Relaxed structures: R-3m SrNiF6(11-20) on P41212 TeO2(101)

3 cells of SrNiF6(11-20) on 2 of TeO2(101), with [1-10-1] along [010]; the film is strained by +3.7% and +2.6% in the plane and −2.9% along its normal. The learned potential PET-MAD placed the film on the substrate, for up to three pairs of terminations. DFT then relaxed up to 6 Å on each side of the interface, with the rest of the substrate held and the rest of the film rigid, and the same atoms of each slab alone.

The interface (108 F, 18 Ni, 80 O, 18 Sr and 40 Te atoms), relaxed in r2SCAN+rVV10:
264
Lattice="4.7759 0 0 0 17.9522 0 0 0 53.76" pbc="T T F"
O 3.868 0.232 6.728
O 3.868 9.208 6.728
Te 4.733 7.467 6.829
Te 4.733 16.443 6.829
O 0.721 5.413 6.971
O 0.721 14.389 6.971
O 4.028 2.971 7.228
O 4.028 11.947 7.228
Te 2.676 1.696 7.558
Te 2.676 10.672 7.558
O 3.372 6.709 7.907
O 3.372 15.685 7.907
O 1.035 8.15 8.316
O 1.035 17.126 8.316
Te 0.17 4.393 8.452
Te 0.17 13.369 8.452
O 1.564 3.124 8.708
O 1.564 12.101 8.708
O 3.112 1.051 9.296
O 3.112 10.027 9.296
O 1.621 5.573 9.6
Te 2.272 7.318 9.59
O 1.621 14.549 9.6
Te 2.272 16.294 9.59
Te 4.685 1.395 10.739
Te 4.685 10.371 10.739
O 0.658 7.744 10.901
O 0.658 16.72 10.901
O 4.13 3.183 10.951
O 4.13 12.16 10.951
O 3.628 5.796 11.458
O 3.628 14.772 11.458
Te 2.497 4.29 11.761
Te 2.497 13.266 11.761
O 3.543 0.507 11.964
O 3.543 9.484 11.964
O 1.155 1.86 12.384
O 1.155 10.836 12.384
Te 0.109 7.053 12.587
Te 0.109 16.029 12.587
O 1.233 5.567 12.874
O 1.233 14.544 12.874
O 1.731 8.14 13.397
O 1.731 17.116 13.397
O 3.044 3.693 13.463
O 3.044 12.669 13.463
Te 2.279 0.957 13.598
Te 2.279 9.933 13.598
Te 4.667 3.952 14.793
Te 4.667 12.928 14.793
O 0.656 1.215 14.929
O 0.656 10.191 14.929
O 4.119 5.744 14.994
O 4.119 14.72 14.994
O 3.62 8.317 15.517
O 3.62 17.293 15.517
Te 2.497 6.831 15.804
Te 2.497 15.807 15.804
O 3.543 3.049 16.008
O 3.543 12.025 16.008
O 1.155 4.401 16.427
O 1.155 13.377 16.427
Te 0.109 0.618 16.631
Te 0.109 9.594 16.631
O 1.233 8.109 16.918
O 1.233 17.085 16.918
O 1.731 1.705 17.441
O 1.731 10.681 17.441
O 3.044 6.234 17.506
O 3.044 15.21 17.506
Te 2.279 3.498 17.641
Te 2.279 12.474 17.641
Te 4.667 6.493 18.837
Te 4.667 15.469 18.837
O 0.656 3.756 18.972
O 4.119 8.285 19.038
O 0.656 12.732 18.972
O 4.119 17.261 19.038
O 3.62 1.882 19.561
O 3.62 10.858 19.561
Te 2.497 0.396 19.848
Te 2.497 9.372 19.848
O 3.543 5.59 20.051
O 3.543 14.566 20.051
O 1.155 6.942 20.471
O 1.155 15.918 20.471
Te 0.113 3.15 20.678
Te 0.11 12.17 20.693
O 1.212 1.613 20.972
O 1.167 10.626 21.02
O 1.868 4.17 21.361
O 1.744 13.195 21.478
O 3.036 17.626 21.521
O 3.12 8.852 21.569
Te 2.26 5.998 21.681
Te 2.26 14.992 21.692
O 3.932 1.893 22.729
O 0.46 5.942 22.764
Te 0.097 9.164 22.816
Te 4.515 0.128 22.909
O 0.611 15.177 23.135
O 4.143 10.873 23.177
O 3.554 4.361 23.639
Te 2.299 2.992 23.716
O 3.181 17.448 24.147
O 3.914 8.153 24.155
O 1.52 9.624 24.297
O 0.825 0.899 24.527
Te 0.175 5.643 24.615
O 2.789 14.338 24.645
O 1.836 6.822 24.663
O 0.371 12.815 24.653
Te 3.462 11.812 24.869
Te 1.017 14.63 24.909
O 1.244 4.133 25.028
O 3.028 2.098 25.26
Te 2.467 8.438 25.438
Te 2.254 0.365 25.632
O 0.685 16.22 25.754
O 3.888 10.356 25.923
F 4.772 7.743 26.844
F 1.074 13.962 26.828
F 3.532 12.718 26.863
F 4.621 0.62 27.028
F 2.157 6.417 27.319
F 2.331 1.819 27.619
F 1.657 11.567 28.124
F 0.07 5.494 28.235
Ni 2.38 13.215 28.243
F 3.064 14.876 28.204
Ni 0.87 7.15 28.326
F 1.661 8.825 28.308
F 4.494 2.866 28.355
Ni 3.793 1.192 28.517
F 3.07 17.464 28.521
Sr 4.066 10.26 28.598
Sr 0.632 16.114 28.622
Sr 2.314 4.198 28.692
F 4.358 7.831 29.358
F 0.398 0.562 29.492
F 3.616 12.512 29.51
F 1.198 13.794 29.468
F 1.819 6.569 29.732
F 2.909 1.753 29.934
F 1.107 3.558 30.699
F 3.601 4.798 30.695
F 2.757 9.597 30.68
F 0.459 10.832 30.663
F 4.254 15.463 30.673
F 1.93 16.678 30.712
F 0.861 8.547 31.835
F 3.843 17.737 31.848
Sr 1.499 1.125 31.935
Ni 4.747 4.177 31.928
F 0.666 5.815 31.927
Sr 3.176 7.209 31.9
Ni 1.581 10.18 31.902
F 2.291 11.81 31.919
Sr 4.729 13.129 31.86
F 2.424 14.474 31.924
Ni 3.128 16.105 31.91
F 4.061 2.547 31.966
F 1.137 3.601 33.125
F 3.576 4.737 33.123
F 2.729 9.585 33.125
F 0.392 10.72 33.123
F 4.321 15.569 33.125
F 1.984 16.705 33.123
F 0.347 0.614 34.111
F 2.788 1.751 34.108
F 1.939 6.598 34.111
F 4.38 7.735 34.108
F 3.531 12.582 34.111
F 1.196 13.72 34.108
Ni 3.952 1.179 35.327
F 4.667 2.802 35.332
Sr 2.364 4.174 35.326
F 0.053 5.539 35.322
Ni 0.768 7.163 35.327
F 1.483 8.786 35.332
Sr 3.956 10.158 35.326
F 1.645 11.523 35.322
Ni 2.36 13.147 35.327
F 3.075 14.77 35.332
Sr 0.772 16.142 35.326
F 3.237 17.507 35.322
F 0.341 0.609 36.546
F 2.78 1.744 36.543
F 1.933 6.593 36.546
F 4.372 7.729 36.543
F 3.525 12.577 36.546
F 1.188 13.713 36.543
F 1.143 3.606 37.532
F 3.584 4.743 37.528
F 2.735 9.59 37.532
F 0.4 10.728 37.528
F 4.327 15.574 37.532
F 1.992 16.712 37.528
Sr 1.568 1.182 38.746
F 4.033 2.547 38.742
Ni 4.748 4.171 38.747
Sr 3.16 7.166 38.746
F 0.849 8.531 38.742
Ni 1.564 10.155 38.747
Sr 4.752 13.15 38.746
F 2.441 14.515 38.742
Ni 3.156 16.139 38.747
F 0.687 5.794 38.752
F 2.279 11.778 38.752
F 3.871 17.762 38.752
F 1.137 3.601 39.966
F 3.576 4.737 39.963
F 2.729 9.585 39.966
F 0.392 10.72 39.963
F 4.321 15.569 39.966
F 1.984 16.705 39.963
F 2.788 1.751 40.949
F 4.38 7.735 40.949
F 1.196 13.72 40.949
F 0.347 0.614 40.952
F 1.939 6.598 40.952
F 3.531 12.582 40.952
Ni 3.953 1.181 42.158
F 4.655 2.817 42.173
Sr 2.351 4.166 42.218
F 0.066 5.529 42.165
Ni 0.769 7.165 42.158
F 1.471 8.801 42.173
Sr 3.943 10.15 42.218
F 1.658 11.513 42.165
Ni 2.361 13.149 42.158
F 3.063 14.785 42.173
Sr 0.759 16.134 42.218
F 3.25 17.497 42.165
F 0.322 0.59 43.385
F 2.799 1.769 43.378
F 1.914 6.574 43.385
F 4.391 7.753 43.378
F 3.506 12.558 43.385
F 1.207 13.737 43.378
F 3.624 4.817 44.444
F 0.44 10.802 44.444
F 2.032 16.786 44.444
F 1.092 3.514 44.456
F 2.684 9.498 44.456
F 4.276 15.482 44.456
Sr 1.565 1.174 45.506
Sr 3.157 7.158 45.506
Sr 4.749 13.142 45.506
F 3.913 2.572 45.718
Ni 4.739 4.166 45.708
F 0.789 5.759 45.721
F 0.73 8.557 45.718
Ni 1.555 10.15 45.708
F 2.381 11.743 45.721
F 2.322 14.541 45.718
Ni 3.147 16.134 45.708
F 3.973 17.727 45.721
F 1.051 3.467 46.902
F 3.64 4.87 46.89
F 2.643 9.451 46.902
F 0.456 10.854 46.89
F 4.235 15.435 46.902
F 2.048 16.838 46.89

The strained slab of R-3m SrNiF6(11-20) alone (108 F, 18 Ni and 18 Sr atoms), relaxed in r2SCAN+rVV10:
144
Lattice="4.7759 0 0 0 17.9522 0 0 0 33.6" pbc="T T F"
F 0.355 0.577 6.97
F 2.954 1.991 6.967
F 1.947 6.562 6.971
F 4.546 7.976 6.966
F 3.542 12.545 6.97
F 1.365 13.959 6.966
F 0.025 5.669 8.134
F 1.621 11.653 8.135
F 3.21 17.637 8.134
Ni 4.037 1.277 8.157
F 0.088 2.869 8.162
Ni 0.852 7.261 8.156
F 1.678 8.853 8.163
Ni 2.448 13.246 8.156
F 3.275 14.838 8.16
Sr 2.459 4.273 8.331
Sr 4.053 10.257 8.332
Sr 0.867 16.241 8.331
F 0.374 0.609 9.409
F 2.912 1.934 9.405
F 1.965 6.593 9.408
F 4.502 7.917 9.405
F 3.561 12.579 9.409
F 1.322 13.903 9.404
F 1.227 3.699 10.461
F 3.696 4.865 10.457
F 2.819 9.684 10.461
F 0.513 10.849 10.457
F 4.41 15.667 10.461
F 2.104 16.832 10.458
Sr 1.654 1.281 11.61
Sr 3.246 7.265 11.61
Sr 0.064 13.25 11.61
F 4.157 2.64 11.666
Ni 0.069 4.277 11.68
F 0.756 5.914 11.688
F 0.973 8.625 11.665
Ni 1.661 10.261 11.68
F 2.349 11.898 11.687
F 2.565 14.608 11.667
Ni 3.253 16.245 11.68
F 3.94 17.882 11.687
F 1.233 3.704 12.886
F 3.673 4.84 12.883
F 2.825 9.688 12.886
F 0.489 10.824 12.883
F 4.417 15.672 12.886
F 2.081 16.808 12.883
F 0.443 0.717 13.872
F 2.884 1.855 13.869
F 2.035 6.701 13.872
F 4.476 7.838 13.869
F 3.627 12.685 13.872
F 1.292 13.823 13.869
Ni 4.048 1.282 15.088
F 4.763 2.905 15.093
Sr 2.461 4.277 15.087
F 0.15 5.642 15.082
Ni 0.864 7.266 15.088
F 1.579 8.889 15.093
Sr 4.053 10.261 15.087
F 1.742 11.626 15.082
Ni 2.456 13.25 15.088
F 3.171 14.873 15.093
Sr 0.869 16.245 15.087
F 3.334 17.61 15.082
F 0.437 0.712 16.306
F 2.877 1.848 16.304
F 2.029 6.696 16.306
F 4.469 7.832 16.304
F 3.621 12.68 16.306
F 1.285 13.816 16.304
F 1.239 3.709 17.293
F 3.68 4.846 17.289
F 2.831 9.693 17.293
F 0.496 10.831 17.289
F 4.423 15.677 17.293
F 2.088 16.815 17.289
Sr 1.665 1.285 18.507
F 4.13 2.65 18.503
Ni 0.068 4.274 18.508
F 0.783 5.897 18.513
Sr 3.257 7.269 18.507
F 0.946 8.634 18.503
Ni 1.66 10.258 18.508
F 2.375 11.881 18.513
Sr 0.073 13.253 18.507
F 2.538 14.618 18.503
Ni 3.252 16.242 18.508
F 3.967 17.865 18.513
F 1.233 3.704 19.727
F 3.673 4.84 19.724
F 2.825 9.688 19.727
F 0.489 10.824 19.724
F 4.417 15.672 19.727
F 2.081 16.808 19.724
F 0.443 0.717 20.713
F 2.884 1.855 20.71
F 2.035 6.701 20.713
F 4.476 7.838 20.71
F 3.627 12.685 20.713
F 1.292 13.823 20.71
Ni 4.049 1.284 21.919
F 4.751 2.92 21.934
F 0.163 5.632 21.926
Ni 0.865 7.268 21.919
F 1.567 8.904 21.934
F 1.755 11.616 21.926
Ni 2.457 13.252 21.919
F 3.159 14.888 21.934
F 3.347 17.6 21.926
Sr 2.447 4.269 21.979
Sr 4.039 10.253 21.979
Sr 0.855 16.238 21.979
F 0.418 0.693 23.145
F 2.896 1.872 23.139
F 2.01 6.677 23.145
F 4.488 7.856 23.139
F 3.602 12.661 23.145
F 1.304 13.84 23.139
F 1.189 3.617 24.217
F 3.72 4.921 24.204
F 2.781 9.601 24.217
F 0.536 10.905 24.204
F 4.373 15.585 24.217
F 2.128 16.889 24.204
Sr 1.661 1.277 25.266
Sr 3.253 7.261 25.266
Sr 0.07 13.245 25.266
F 4.01 2.676 25.479
Ni 0.06 4.269 25.468
F 0.886 5.862 25.482
F 0.826 8.66 25.479
Ni 1.652 10.253 25.468
F 2.478 11.847 25.482
F 2.418 14.644 25.479
Ni 3.244 16.237 25.468
F 4.07 17.831 25.482
F 1.148 3.57 26.663
F 3.737 4.973 26.651
F 2.74 9.554 26.663
F 0.553 10.957 26.651
F 4.332 15.538 26.663
F 2.145 16.941 26.651
